Relaxed surfaces of Ag5Ga4Te9 (C2)

Miller indices refer to the conventional cell with roughly a = 13.7 Å, b = 6.4 Å, c = 13.3 Å, beta = 106.3°. A slab's termination, or an adsorbate's site, needn't be the most stable one. Unless it was free, the lattice is the bulk crystal's, which may come from another functional.

A (001) slab (Ag5Ga4Te9), relaxed in r2SCAN with the first 8 atoms held:
18
Lattice="6.3712 0 0 -3.1856 6.8325 0 0 0 26.3636" pbc="T T F"
Te 4.523 3.49 10.701
Ga 3.073 5.571 11.444
Te 1.495 0.725 12.1
Ag -0.107 2.885 12.77
Te 1.586 4.955 13.552
Ag 3.078 0.192 14.333
Te 4.681 2.352 15.003
Ga 3.073 4.339 15.659
Te 2.116 2.08 7.631
Ag -0.002 0.688 8.245
Ag 0.262 3.553 8.969
Te 1.351 6.137 9.511
Ga 2.97 1.425 10
Te -1.903 6.449 16.408
Ga -0.223 1.77 17.133
Te 1.6 3.619 17.748
Ag 0.384 6.078 17.899
Te 4.498 1.45 19.072

A (001) slab (Ag5Ga4Te9), relaxed in r2SCAN with the first 9 atoms held:
18
Lattice="6.3712 0 0 -3.1856 6.8325 0 0 0 26.3636" pbc="T T F"
Te 2.116 2.08 6.381
Ag -0.002 0.688 6.995
Ag 0.262 3.553 7.719
Te 1.351 6.137 8.261
Ga 2.97 1.425 8.75
Te 4.523 3.49 9.451
Ga 3.073 5.571 10.194
Te 1.495 0.725 10.85
Ag -0.107 2.885 11.52
Te 1.605 4.929 12.318
Ag 3.03 0.132 13.139
Te 4.694 2.297 13.703
Ga 3.05 4.221 14.428
Te -1.934 6.347 15.182
Ga -0.256 1.68 15.855
Te 1.578 3.511 16.502
Ag 0.38 5.98 16.626
Te 4.462 1.369 17.792

A (001) slab (Ag5Ga4Te9), relaxed in r2SCAN with the first 9 atoms held:
18
Lattice="6.3712 0 0 -3.1856 6.8325 0 0 0 26.3636" pbc="T T F"
Te 4.498 1.45 6.042
Ag 0.384 6.078 7.214
Te 1.6 3.619 7.365
Ga -0.223 1.77 7.98
Te -1.903 6.449 8.705
Ga 3.073 4.339 9.454
Te 4.681 2.352 10.111
Ag 3.078 0.192 10.781
Te 1.586 4.955 11.562
Ag -0.136 2.906 12.334
Te 1.487 0.768 13.044
Ga 3.067 5.601 13.655
Te 4.5 3.49 14.406
Ga 2.964 1.433 15.146
Te 1.344 6.14 15.603
Ag 0.239 3.555 16.139
Ag -0.011 0.691 16.872
Te 2.096 2.099 17.503

A (001) slab with CO2H added as an adsorbate (Ag5CGa4HO2Te9), relaxed in r2SCAN with the first 9 atoms held:
22
Lattice="6.3712 0 0 -3.1856 6.8325 0 0 0 26.3636" pbc="T T F"
Te 2.116 2.08 6.381
Ag -0.002 0.688 6.995
Ag 0.262 3.553 7.719
Te 1.351 6.137 8.261
Ga 2.97 1.425 8.75
Te 4.523 3.49 9.451
Ga 3.073 5.571 10.194
Te 1.495 0.725 10.85
Ag -0.107 2.885 11.52
Te 1.6 4.936 12.309
Ag 3.081 0.165 13.124
Te 4.698 2.354 13.751
Ga 3.039 4.289 14.422
Te -1.927 6.414 15.147
Ga -0.117 1.771 15.784
Te 1.659 3.557 16.537
Ag 0.348 5.943 16.571
Te 4.674 1.253 17.863
O 0.976 0.575 18.887
C 6.108 0.073 19.008
H 1.567 0.024 19.431
O 2.622 5.968 19.684

A (001) slab with CO2H added as an adsorbate (Ag5CGa4HO2Te9), relaxed in r2SCAN with the first 9 atoms held:
22
Lattice="6.3712 0 0 -3.1856 6.8325 0 0 0 26.3636" pbc="T T F"
Te 2.116 2.08 6.381
Ag -0.002 0.688 6.995
Ag 0.262 3.553 7.719
Te 1.351 6.137 8.261
Ga 2.97 1.425 8.75
Te 4.523 3.49 9.451
Ga 3.073 5.571 10.194
Te 1.495 0.725 10.85
Ag -0.107 2.885 11.52
Te 1.587 4.945 12.301
Ag 3.067 0.176 13.148
Te 4.712 2.35 13.753
Ga 3.024 4.268 14.396
Te -1.956 6.39 15.156
Ga -0.132 1.752 15.816
Te 1.69 3.525 16.53
Ag 0.355 5.922 16.514
Te 4.58 1.231 17.836
O 2.589 6.738 18.893
O 1.064 1.424 19.042
C 0.58 0.345 19.285
H -2.095 6.402 19.879
